Relaxed surfaces of MgZn11Ge4Ni8 (P1)

Miller indices refer to the conventional cell with roughly a = 7.7 Å, b = 7.6 Å, c = 7.6 Å, alpha = 60.2°, beta = 59.7°, gamma = 90.0°. A slab's termination, or an adsorbate's site, needn't be the most stable one. Unless it was free, the lattice is the bulk crystal's, which may come from another functional.

A (111) slab (8 Ge, 2 Mg, 16 Ni and 22 Zn atoms), relaxed in RPBE with the first 31 atoms held:
48
Lattice="7.7088 0 0 0.0817 7.8889 0 0 0 24.7252" pbc="T T F"
Zn 4.067 0.078 6.302
Ge 0.208 2.084 6.312
Ge 0.275 5.941 6.287
Ni 1.477 0.073 6.368
Ni 6.602 0.068 6.374
Ni 6.624 4.018 6.946
Ni 1.56 4.001 7.013
Ge 4.119 4.005 7.207
Zn 2.64 6.358 7.845
Zn 2.592 1.656 7.868
Zn 5.586 1.72 7.909
Zn 5.605 6.305 7.867
Zn 0.142 0.075 8.635
Ni 0.297 2.55 8.836
Ni 0.264 5.482 8.782
Zn 6.114 3.997 9.402
Ge 2.075 4.06 9.399
Ni 4.026 2.643 9.676
Ni 4.074 5.435 9.687
Zn 4.092 0.102 9.947
Zn 6.561 1.572 10.641
Zn 6.488 6.446 10.59
Zn 1.706 1.614 10.687
Mg 1.663 6.541 10.729
Zn 0.264 4.015 11.496
Ni 2.81 4.072 11.698
Ni 5.479 4.08 11.781
Ge 4.191 2.058 12.017
Ge 4.174 6.089 12.045
Ni 5.619 0.103 12.514
Ni 2.747 0.174 12.495
Ge 0.319 0.142 13.057
Zn 1.737 2.546 13.39
Zn 1.775 5.548 13.445
Zn 6.67 5.583 13.367
Zn 6.578 2.598 13.457
Zn 4.19 4.076 14.094
Ni 4.21 1.509 14.4
Ni 4.288 6.646 14.4
Ge 5.995 0.136 15.24
Ni 0.281 1.519 15.195
Ni 0.354 6.644 15.191
Zn 2.358 0.126 15.348
Zn 0.353 4.085 15.729
Zn 2.556 2.708 15.941
Zn 2.654 5.42 15.966
Zn 5.849 5.464 16.003
Mg 5.647 2.731 16.264

A (111) slab with O added as an adsorbate (8 Ge, 2 Mg, 16 Ni, 1 O and 22 Zn atoms), relaxed in RPBE with the first 31 atoms held:
49
Lattice="7.7088 0 0 0.0817 7.8889 0 0 0 24.7252" pbc="T T F"
Zn 4.067 0.078 6.302
Ge 0.208 2.084 6.312
Ge 0.275 5.941 6.287
Ni 1.477 0.073 6.368
Ni 6.602 0.068 6.374
Ni 6.624 4.018 6.946
Ni 1.56 4.001 7.013
Ge 4.119 4.005 7.207
Zn 2.64 6.358 7.845
Zn 2.592 1.656 7.868
Zn 5.586 1.72 7.909
Zn 5.605 6.305 7.867
Zn 0.142 0.075 8.635
Ni 0.297 2.55 8.836
Ni 0.264 5.482 8.782
Zn 6.114 3.997 9.402
Ge 2.075 4.06 9.399
Ni 4.026 2.643 9.676
Ni 4.074 5.435 9.687
Zn 4.092 0.102 9.947
Zn 6.561 1.572 10.641
Zn 6.488 6.446 10.59
Zn 1.706 1.614 10.687
Mg 1.663 6.541 10.729
Zn 0.264 4.015 11.496
Ni 2.81 4.072 11.698
Ni 5.479 4.08 11.781
Ge 4.191 2.058 12.017
Ge 4.174 6.089 12.045
Ni 5.619 0.103 12.514
Ni 2.747 0.174 12.495
Ge 0.311 0.13 12.981
Zn 1.72 2.545 13.358
Zn 1.734 5.525 13.415
Zn 6.646 5.536 13.447
Zn 6.583 2.637 13.503
Zn 4.157 4.075 14.088
Ni 4.22 1.525 14.414
Ni 4.299 6.638 14.413
Ni 0.332 1.476 15.136
Ni 0.391 6.672 15.146
Ge 6.031 0.149 15.162
Zn 2.395 0.126 15.364
Zn 2.53 2.702 15.893
Zn 2.619 5.438 15.92
Zn 0.398 4.086 15.99
Zn 5.704 5.617 16.116
Mg 5.568 2.619 16.339
O 6.433 4.156 17.092

A (111) slab with CO added as an adsorbate (1 C, 8 Ge, 2 Mg, 16 Ni, 1 O and 22 Zn atoms), relaxed in RPBE with the first 33 atoms held:
50
Lattice="7.7088 0 0 0.0817 7.8889 0 0 0 24.7252" pbc="T T F"
Mg 5.653 2.728 5.968
Zn 5.858 5.465 6.23
Zn 2.56 2.713 6.284
Zn 2.655 5.418 6.264
Zn 0.357 4.088 6.5
Zn 2.362 0.128 6.881
Ge 6.005 0.138 7.014
Ni 0.289 1.513 7.051
Ni 0.361 6.655 7.057
Ni 4.212 1.512 7.825
Ni 4.29 6.646 7.826
Zn 4.195 4.076 8.134
Zn 1.742 2.554 8.834
Zn 6.582 2.598 8.775
Zn 1.776 5.547 8.785
Zn 6.674 5.588 8.865
Ge 0.338 0.15 9.234
Ni 5.619 0.103 9.712
Ni 2.747 0.174 9.73
Ge 4.191 2.058 10.208
Ge 4.174 6.089 10.18
Ni 5.479 4.08 10.444
Ni 2.81 4.072 10.527
Zn 0.264 4.015 10.729
Zn 1.706 1.614 11.538
Mg 1.663 6.541 11.496
Zn 6.561 1.572 11.584
Zn 6.488 6.446 11.636
Zn 4.092 0.102 12.278
Ni 4.026 2.643 12.55
Ni 4.074 5.435 12.538
Zn 6.114 3.997 12.823
Ge 2.075 4.06 12.827
Ni 0.298 2.551 13.365
Ni 0.262 5.472 13.418
Zn 0.071 0.068 13.652
Zn 5.588 1.686 14.321
Zn 2.579 1.673 14.359
Zn 2.63 6.341 14.382
Zn 5.616 6.339 14.356
Ge 4.121 4.005 15.018
Ni 1.544 4.004 15.208
Ni 6.614 4.018 15.264
Ni 1.437 0.071 15.838
Zn 4 0.078 15.869
Ge 0.187 2.085 15.862
Ge 0.245 5.943 15.888
Ni 6.486 0.075 16.157
C 5.986 0.072 17.875
O 5.741 0.071 19.009

A (111) slab with CO added as an adsorbate (1 C, 8 Ge, 2 Mg, 16 Ni, 1 O and 22 Zn atoms), relaxed in RPBE with the first 31 atoms held:
50
Lattice="7.7088 0 0 0.0817 7.8889 0 0 0 24.7252" pbc="T T F"
Zn 4.067 0.078 6.302
Ge 0.208 2.084 6.312
Ge 0.275 5.941 6.287
Ni 1.477 0.073 6.368
Ni 6.602 0.068 6.374
Ni 6.624 4.018 6.946
Ni 1.56 4.001 7.013
Ge 4.119 4.005 7.207
Zn 2.64 6.358 7.845
Zn 2.592 1.656 7.868
Zn 5.586 1.72 7.909
Zn 5.605 6.305 7.867
Zn 0.142 0.075 8.635
Ni 0.297 2.55 8.836
Ni 0.264 5.482 8.782
Zn 6.114 3.997 9.402
Ge 2.075 4.06 9.399
Ni 4.026 2.643 9.676
Ni 4.074 5.435 9.687
Zn 4.092 0.102 9.947
Zn 6.561 1.572 10.641
Zn 6.488 6.446 10.59
Zn 1.706 1.614 10.687
Mg 1.663 6.541 10.729
Zn 0.264 4.015 11.496
Ni 2.81 4.072 11.698
Ni 5.479 4.08 11.781
Ge 4.191 2.058 12.017
Ge 4.174 6.089 12.045
Ni 5.619 0.103 12.514
Ni 2.747 0.174 12.495
Ge 0.316 0.179 13.023
Zn 1.783 5.563 13.446
Zn 6.667 5.59 13.352
Zn 1.71 2.539 13.454
Zn 6.632 2.603 13.521
Zn 4.209 4.143 14.069
Ni 4.203 1.597 14.385
Ni 4.252 6.699 14.39
Ge 5.982 0.207 15.128
Ni 0.334 6.735 15.117
Zn 2.338 0.216 15.244
Ni 0.273 1.663 15.627
Zn 0.352 4.256 15.72
Zn 2.638 2.871 15.94
Zn 2.677 5.518 15.977
Zn 5.822 5.575 16.007
Mg 5.593 2.844 16.278
C 0.394 1.552 17.394
O 0.454 1.422 18.552
